Relaxed structures from a DFT study of interstitial H at the perfect screw dislocation in Si (Fd-3m)

They can include metastable forms and reference structures, such as a clean host or a free molecule. Learned potentials proposed many of the starting structures, and made any amorphous part.

The defect in the dipole's cell (HSi576, net moment 1 μB), relaxed in r2SCAN:
577
Lattice="20.3435 -18.8596 1.9249 19.8426 18.8596 -1.9245 0 0 15.3992" pbc="T T T"
Si 28.892 9.818 -0.966
Si 13.285 8.964 -0.681
Si 26.655 9.083 -0.736
Si 13.28 6.609 -0.619
Si 24.412 13.012 -0.578
Si 17.764 5.878 -0.457
Si 24.434 5.935 -0.54
Si 19.982 6.685 -0.45
Si 19.973 9.042 -0.492
Si 15.504 9.772 -0.546
Si 22.194 9.848 -0.538
Si 15.504 12.13 -0.511
Si 22.188 12.206 -0.485
Si 17.722 12.935 -0.44
Si 17.793 3.524 -0.316
Si 17.7 15.29 -0.307
Si 19.911 16.106 -0.29
Si 15.737 0.365 -0.023
Si 39.059 0.387 0.012
Si 19.85 18.458 -0.043
Si 13.572 -0.451 0.053
Si 26.68 -0.387 0.074
Si 5.597 0.442 0.081
Si 24.643 -3.515 0.412
Si 13.505 -2.81 0.361
Si 5.486 2.787 0.359
Si 34.511 3.471 0.377
Si 32.288 2.646 0.488
Si 11.32 -3.7 0.644
Si 26.864 -2.715 0.57
Si 28.832 0.261 0.609
Si 7.718 3.509 0.61
Si 11.308 -6.018 0.715
Si 7.711 5.884 0.708
Si 30.012 6.646 0.822
Si 29.144 -9.035 0.928
Si 29.144 -6.671 0.856
Si 30.016 9.011 0.906
Si 9.056 -6.683 1.038
Si 9.926 9.015 0.981
Si 27.777 5.903 1.109
Si 9.926 6.652 1.056
Si 31.361 -5.909 1.205
Si 27.766 3.538 1.15
Si 12.163 9.756 1.202
Si 25.545 9.855 1.232
Si 31.353 -3.537 1.315
Si 25.545 12.219 1.298
Si 6.763 -2.663 1.377
Si 12.205 2.679 1.354
Si 14.41 5.845 1.352
Si 16.632 6.646 1.443
Si 23.323 6.71 1.4
Si 16.626 9.003 1.395
Si 23.318 9.067 1.369
Si 18.846 9.808 1.434
Si 14.381 12.911 1.403
Si 4.544 -3.485 1.499
Si 33.582 -2.805 1.546
Si 25.553 2.76 1.509
Si 14.426 3.487 1.497
Si 21.104 5.906 1.481
Si 18.838 12.164 1.479
Si 21.055 12.97 1.464
Si 10.287 -0.548 1.604
Si 18.917 2.736 1.642
Si 21.128 3.549 1.616
Si 21.027 15.324 1.606
Si 33.471 -0.463 1.833
Si 23.328 -0.394 1.94
Si 2.197 0.418 1.906
Si 12.406 0.355 1.886
Si 18.991 0.386 1.912
Si 25.492 0.412 1.889
Si 35.695 0.359 1.919
Si 16.784 -0.431 1.96
Si 6.676 -0.338 2.028
Si 19.155 -16.121 2.178
Si 21.367 -15.305 2.2
Si 21.275 -3.545 2.219
Si 16.832 -2.785 2.191
Si 21.346 -12.95 2.332
Si 19.086 -6.702 2.341
Si 14.619 -3.59 2.292
Si 23.485 -2.735 2.271
Si 35.646 2.704 2.254
Si 4.36 3.576 2.285
Si 16.877 -12.221 2.367
Si 23.565 -12.148 2.41
Si 16.872 -9.863 2.42
Si 23.565 -9.791 2.445
Si 19.094 -9.058 2.382
Si 14.63 -5.946 2.419
Si 21.304 -5.898 2.356
Si 14.652 -13.026 2.452
Si 25.79 -6.631 2.527
Si 10.155 -2.772 2.511
Si 31.149 3.459 2.537
Si 12.409 -9.099 2.614
Si 25.785 -8.986 2.586
Si 12.414 -6.748 2.626
Si 28.04 -3.5 2.613
Si 28.028 -5.867 2.723
Si 8.814 2.869 2.658
Si 31.145 5.829 2.678
Si 8.711 0.563 2.933
Si 28.893 9.818 2.884
Si 7.935 -5.865 3.03
Si 28.791 0.47 3.001
Si 28.908 2.799 3.041
Si 11.059 5.849 3.05
Si 32.511 -6.754 3.125
Si 26.678 6.668 3.102
Si 26.671 9.04 3.112
Si 7.947 -3.496 3.152
Si 11.062 3.483 3.187
Si 13.284 6.633 3.237
Si 13.278 8.995 3.177
Si 30.249 -2.782 3.265
Si 24.444 5.92 3.313
Si 15.504 9.78 3.305
Si 22.191 9.84 3.308
Si 15.498 12.137 3.339
Si 24.408 13.003 3.259
Si 24.461 3.566 3.443
Si 17.757 5.869 3.39
Si 19.976 6.678 3.396
Si 19.97 9.035 3.355
Si 22.187 12.198 3.361
Si 17.716 12.942 3.412
Si 34.712 -3.592 3.461
Si 3.394 -2.716 3.481
Si 15.565 2.698 3.478
Si 17.781 3.513 3.528
Si 17.692 15.298 3.546
Si 36.923 -2.784 3.558
Si 22.247 2.762 3.559
Si 19.903 16.11 3.565
Si 3.241 -0.375 3.821
Si 26.725 -0.37 3.793
Si 36.875 -0.431 3.79
Si 15.608 0.356 3.834
Si 22.286 0.413 3.848
Si 39.081 0.386 3.836
Si 19.83 18.46 3.832
Si 13.382 -0.46 3.933
Si 20.098 -0.405 3.87
Si 32.493 0.349 3.882
Si 5.407 0.438 3.899
Si 22.493 -16.092 4.099
Si 18.023 -15.345 4.133
Si 17.95 -3.571 4.131
Si 20.161 -2.757 4.114
Si 13.49 -2.804 4.21
Si 5.473 2.796 4.21
Si 34.516 3.485 4.244
Si 18.003 -12.989 4.272
Si 24.687 -12.931 4.337
Si 20.223 -12.181 4.265
Si 20.217 -9.825 4.309
Si 15.752 -6.73 4.332
Si 22.433 -6.664 4.307
Si 17.97 -5.926 4.26
Si 24.627 -3.502 4.261
Si 30.405 -0.592 4.26
Si 13.532 -12.251 4.425
Si 15.753 -9.087 4.361
Si 22.44 -9.022 4.355
Si 24.655 -5.861 4.408
Si 26.846 -2.693 4.396
Si 32.294 2.677 4.38
Si 26.91 -12.151 4.511
Si 13.534 -9.896 4.494
Si 26.911 -9.797 4.527
Si 11.265 -5.905 4.55
Si 11.258 -3.528 4.457
Si 7.658 3.685 4.497
Si 7.67 6.004 4.574
Si 29.149 -6.69 4.711
Si 30.018 6.644 4.669
Si 29.14 -9.047 4.777
Si 9.931 9.024 4.834
Si 30.018 9.009 4.751
Si 9.05 -6.675 4.893
Si 9.923 6.666 4.902
Si 31.404 -6.034 5.04
Si 27.803 5.872 5.003
Si 31.415 -3.717 5.126
Si 27.81 3.496 5.085
Si 12.161 9.771 5.081
Si 25.537 9.857 5.059
Si 25.534 12.217 5.138
Si 6.773 -2.694 5.196
Si 12.215 2.649 5.231
Si 14.41 5.831 5.199
Si 23.319 6.706 5.243
Si 16.627 9 5.242
Si 23.315 9.064 5.214
Si 4.551 -3.5 5.336
Si 21.099 5.906 5.327
Si 16.631 6.641 5.292
Si 18.848 9.807 5.28
Si 18.842 12.165 5.324
Si 14.383 12.911 5.264
Si 21.062 12.975 5.31
Si 33.597 -2.815 5.395
Si 25.579 2.779 5.376
Si 14.435 3.468 5.351
Si 8.692 0.532 5.453
Si 18.908 2.736 5.486
Si 21.12 3.551 5.46
Si 21.039 15.332 5.45
Si 33.669 -0.456 5.71
Si 6.572 -0.37 5.732
Si 18.967 0.385 5.74
Si 25.661 0.438 5.714
Si 16.778 -0.434 5.764
Si 23.444 -0.377 5.787
Si 2.194 0.419 5.804
Si 35.832 0.36 5.776
Si 12.304 0.324 5.88
Si 19.161 -16.123 6.02
Si 21.373 -15.312 6.045
Si 16.824 -2.785 6.031
Si 14.614 -3.595 6.136
Si 21.285 -3.533 6.074
Si 23.501 -2.721 6.131
Si 35.674 2.702 6.101
Si 4.357 3.575 6.14
Si 21.351 -12.957 6.179
Si 16.88 -12.213 6.221
Si 19.097 -9.052 6.234
Si 19.09 -6.695 6.195
Si 21.31 -5.889 6.208
Si 14.658 -13.017 6.315
Si 23.571 -12.155 6.26
Si 16.875 -9.856 6.273
Si 23.564 -9.799 6.294
Si 14.63 -5.949 6.26
Si 12.405 -9.092 6.437
Si 25.792 -9.019 6.43
Si 12.407 -6.734 6.428
Si 25.786 -6.657 6.371
Si 28.01 -3.512 6.436
Si 8.823 2.754 6.364
Si 31.124 3.478 6.419
Si 10.165 -2.883 6.503
Si 31.135 5.848 6.538
Si 28.012 -5.876 6.565
Si 30.386 -0.604 6.737
Si 28.89 9.817 6.729
Si 10.269 -0.577 6.781
Si 7.919 -5.864 6.884
Si 11.043 5.845 6.893
Si 26.651 6.727 6.925
Si 26.655 9.077 6.945
Si 32.506 -6.735 7.026
Si 7.917 -3.498 7.028
Si 30.262 -2.911 6.976
Si 28.915 2.745 7.038
Si 11.031 3.477 7.009
Si 13.286 8.961 7.021
Si 13.281 6.607 7.081
Si 24.41 13.017 7.106
Si 17.764 5.877 7.241
Si 24.437 5.93 7.159
Si 19.982 6.685 7.245
Si 19.973 9.042 7.205
Si 15.505 9.771 7.154
Si 22.195 9.847 7.155
Si 15.505 12.128 7.189
Si 22.189 12.206 7.21
Si 34.71 -3.595 7.317
Si 3.412 -2.712 7.319
Si 15.583 2.706 7.337
Si 24.448 3.575 7.291
Si 17.723 12.934 7.26
Si 36.919 -2.783 7.42
Si 22.237 2.768 7.403
Si 17.793 3.523 7.382
Si 17.702 15.289 7.392
Si 19.912 16.107 7.41
Si 32.415 0.317 7.595
Si 3.37 -0.37 7.677
Si 20.075 -0.402 7.698
Si 26.67 -0.373 7.743
Si 36.873 -0.434 7.691
Si 15.738 0.365 7.679
Si 22.278 0.416 7.656
Si 39.062 0.387 7.712
Si 19.852 18.458 7.657
Si 13.573 -0.451 7.753
Si 5.596 0.444 7.779
Si 22.487 -16.088 7.959
Si 18.04 -15.338 7.98
Si 17.942 -3.564 7.979
Si 20.153 -2.753 7.96
Si 28.791 0.537 8.01
Si 18.012 -12.984 8.119
Si 20.23 -12.178 8.112
Si 17.965 -5.92 8.109
Si 24.644 -3.506 8.112
Si 13.505 -2.81 8.061
Si 5.486 2.788 8.058
Si 34.526 3.474 8.082
Si 24.689 -12.929 8.197
Si 20.222 -9.823 8.157
Si 15.751 -9.081 8.212
Si 22.443 -9.019 8.203
Si 15.745 -6.724 8.183
Si 22.437 -6.663 8.156
Si 32.308 2.651 8.2
Si 13.524 -12.23 8.278
Si 13.523 -9.865 8.342
Si 24.66 -5.864 8.254
Si 11.32 -3.7 8.342
Si 26.865 -2.699 8.264
Si 7.718 3.509 8.31
Si 26.904 -12.13 8.41
Si 26.908 -9.779 8.405
Si 11.307 -6.019 8.413
Si 7.711 5.883 8.408
Si 30.015 6.677 8.525
Si 29.145 -9.038 8.63
Si 29.146 -6.675 8.558
Si 30.022 9.036 8.606
Si 9.055 -6.684 8.734
Si 9.927 9.014 8.682
Si 27.761 6.015 8.835
Si 9.926 6.651 8.757
Si 31.363 -5.913 8.908
Si 27.748 3.693 8.892
Si 12.164 9.754 8.903
Si 25.534 9.881 8.905
Si 31.355 -3.541 9.018
Si 25.539 12.236 8.982
Si 6.764 -2.662 9.073
Si 12.206 2.679 9.054
Si 14.411 5.844 9.052
Si 16.634 6.646 9.142
Si 23.318 6.715 9.092
Si 16.627 9.002 9.094
Si 23.316 9.073 9.063
Si 18.848 9.807 9.132
Si 14.383 12.908 9.103
Si 4.543 -3.481 9.19
Si 33.585 -2.808 9.246
Si 25.567 2.8 9.221
Si 14.427 3.487 9.197
Si 21.101 5.908 9.178
Si 18.84 12.163 9.178
Si 21.057 12.97 9.162
Si 10.287 -0.547 9.302
Si 18.917 2.738 9.342
Si 21.127 3.552 9.315
Si 21.029 15.324 9.305
Si 33.481 -0.465 9.538
Si 23.34 -0.377 9.635
Si 2.198 0.419 9.606
Si 12.406 0.356 9.586
Si 18.993 0.389 9.62
Si 25.503 0.444 9.568
Si 35.703 0.358 9.622
Si 16.786 -0.429 9.664
Si 6.676 -0.337 9.726
Si 19.159 -16.12 9.876
Si 21.37 -15.303 9.899
Si 21.281 -3.537 9.919
Si 16.834 -2.782 9.892
Si 21.347 -12.948 10.031
Si 19.09 -6.698 10.041
Si 14.621 -3.586 9.992
Si 23.491 -2.72 9.97
Si 35.663 2.705 9.954
Si 4.361 3.576 9.985
Si 16.882 -12.217 10.068
Si 23.566 -12.146 10.11
Si 16.876 -9.859 10.12
Si 23.566 -9.788 10.144
Si 19.097 -9.054 10.081
Si 14.633 -5.94 10.119
Si 21.308 -5.891 10.056
Si 14.659 -13.022 10.154
Si 25.791 -6.626 10.226
Si 10.156 -2.77 10.209
Si 31.157 3.497 10.233
Si 12.415 -9.086 10.314
Si 25.786 -8.982 10.285
Si 12.418 -6.737 10.325
Si 28.042 -3.493 10.307
Si 28.028 -5.862 10.419
Si 8.814 2.868 10.357
Si 31.155 5.862 10.376
Si 28.8 0.591 10.543
Si 8.711 0.562 10.631
Si 28.894 9.842 10.584
Si 7.935 -5.861 10.725
Si 28.9 2.91 10.739
Si 11.06 5.849 10.75
Si 32.513 -6.757 10.826
Si 7.947 -3.493 10.85
Si 26.631 6.791 10.781
Si 26.648 9.127 10.804
Si 11.062 3.483 10.887
Si 13.285 6.632 10.937
Si 13.28 8.994 10.877
Si 30.245 -2.762 10.955
Si 24.435 5.947 11.013
Si 15.506 9.779 11.005
Si 22.192 9.843 11.007
Si 15.499 12.136 11.04
Si 24.409 13.003 10.958
Si 24.456 3.589 11.144
Si 17.757 5.871 11.09
Si 19.976 6.68 11.095
Si 19.971 9.036 11.055
Si 22.187 12.199 11.06
Si 17.717 12.941 11.112
Si 34.715 -3.596 11.16
Si 3.396 -2.718 11.178
Si 15.566 2.699 11.178
Si 17.781 3.515 11.228
Si 17.693 15.297 11.247
Si 36.926 -2.786 11.258
Si 22.248 2.775 11.26
Si 19.905 16.109 11.265
Si 26.775 -0.326 11.443
Si 3.242 -0.377 11.52
Si 36.88 -0.432 11.491
Si 15.608 0.358 11.536
Si 39.085 0.386 11.537
Si 19.832 18.459 11.533
Si 13.383 -0.456 11.634
Si 20.118 -0.396 11.573
Si 32.49 0.349 11.579
Si 5.407 0.438 11.598
Si 22.312 0.426 11.554
Si 22.494 -16.091 11.799
Si 18.035 -15.343 11.833
Si 17.957 -3.564 11.832
Si 20.169 -2.748 11.815
Si 13.492 -2.8 11.91
Si 30.362 -0.537 11.881
Si 5.473 2.796 11.91
Si 34.533 3.493 11.934
Si 18.008 -12.986 11.972
Si 24.687 -12.93 12.037
Si 20.228 -12.177 11.966
Si 20.222 -9.819 12.009
Si 15.758 -6.721 12.031
Si 22.441 -6.654 12.006
Si 17.977 -5.919 11.96
Si 24.642 -3.481 11.958
Si 13.543 -12.233 12.123
Si 15.76 -9.077 12.06
Si 22.444 -9.014 12.054
Si 24.663 -5.845 12.107
Si 26.861 -2.657 12.083
Si 32.316 2.684 12.053
Si 26.911 -12.15 12.211
Si 13.542 -9.88 12.192
Si 26.911 -9.795 12.226
Si 11.268 -5.893 12.249
Si 11.26 -3.52 12.156
Si 7.658 3.686 12.197
Si 7.67 6.005 12.273
Si 29.148 -6.685 12.408
Si 30.027 6.684 12.363
Si 30.028 9.039 12.449
Si 29.141 -9.044 12.476
Si 9.93 9.026 12.532
Si 9.052 -6.658 12.593
Si 9.923 6.667 12.601
Si 31.401 -6.023 12.733
Si 27.76 3.726 12.682
Si 27.77 6.039 12.654
Si 31.413 -3.704 12.814
Si 12.16 9.776 12.778
Si 25.53 9.877 12.778
Si 25.531 12.23 12.849
Si 6.773 -2.694 12.896
Si 12.215 2.649 12.931
Si 14.41 5.831 12.9
Si 23.312 6.717 12.946
Si 16.628 9 12.943
Si 23.312 9.073 12.918
Si 4.551 -3.501 13.035
Si 21.096 5.911 13.029
Si 16.632 6.641 12.993
Si 18.849 9.807 12.981
Si 18.843 12.164 13.024
Si 14.382 12.913 12.962
Si 21.063 12.974 13.011
Si 33.599 -2.815 13.089
Si 25.601 2.828 13.068
Si 14.435 3.469 13.051
Si 8.692 0.533 13.153
Si 18.908 2.739 13.187
Si 21.118 3.556 13.161
Si 21.039 15.33 13.151
Si 33.666 -0.458 13.404
Si 6.572 -0.371 13.432
Si 18.974 0.388 13.439
Si 25.746 0.481 13.402
Si 16.784 -0.431 13.464
Si 23.506 -0.348 13.488
Si 2.196 0.416 13.506
Si 35.829 0.362 13.472
Si 12.303 0.325 13.58
Si 19.165 -16.123 13.722
Si 21.376 -15.312 13.746
Si 16.828 -2.781 13.731
Si 14.618 -3.588 13.836
Si 21.3 -3.519 13.773
Si 23.52 -2.7 13.83
Si 35.672 2.703 13.799
Si 4.357 3.575 13.841
Si 21.353 -12.956 13.88
Si 16.886 -12.207 13.92
Si 19.102 -9.045 13.934
Si 19.098 -6.688 13.895
Si 21.319 -5.878 13.908
Si 14.664 -13.01 14.012
Si 23.573 -12.153 13.959
Si 16.88 -9.85 13.972
Si 23.566 -9.797 13.993
Si 14.635 -5.941 13.959
H 28.668 1.468 14.027
Si 12.414 -9.073 14.134
Si 25.793 -9.015 14.128
Si 12.412 -6.72 14.126
Si 25.788 -6.652 14.069
Si 28.014 -3.497 14.129
Si 8.822 2.755 14.063
Si 31.159 3.489 14.071
Si 10.165 -2.881 14.204
Si 31.14 5.856 14.226
Si 28.013 -5.865 14.261
Si 30.373 -0.589 14.436
Si 10.268 -0.576 14.483
Si 28.902 2.875 14.506
Si 7.918 -5.86 14.588
Si 11.043 5.846 14.592
Si 26.648 6.736 14.644
Si 32.503 -6.729 14.72
Si 7.917 -3.495 14.73
Si 30.267 -2.898 14.666
Si 11.03 3.478 14.709
Si 34.707 -3.593 15.016
Si 3.414 -2.718 15.023
Si 15.583 2.707 15.037
Si 24.447 3.581 14.987
Si 36.917 -2.783 15.119
Si 22.238 2.77 15.101
Si 32.41 0.322 15.278
Si 3.372 -0.374 15.379
Si 20.089 -0.4 15.393
Si 36.869 -0.433 15.389
Si 22.298 0.418 15.35
Si 22.488 -16.09 15.66
Si 18.039 -15.338 15.68
Si 17.946 -3.562 15.677
Si 20.158 -2.751 15.658
Si 18.012 -12.984 15.819
Si 20.23 -12.179 15.811
Si 17.967 -5.918 15.808
Si 24.689 -12.929 15.896
Si 20.221 -9.824 15.856
Si 15.753 -9.078 15.911
Si 22.442 -9.022 15.902
Si 15.747 -6.721 15.882
Si 22.436 -6.666 15.856
Si 13.527 -12.223 15.972
Si 13.525 -9.86 16.039
Si 24.658 -5.871 15.954
Si 26.905 -12.129 16.109
Si 26.909 -9.779 16.104
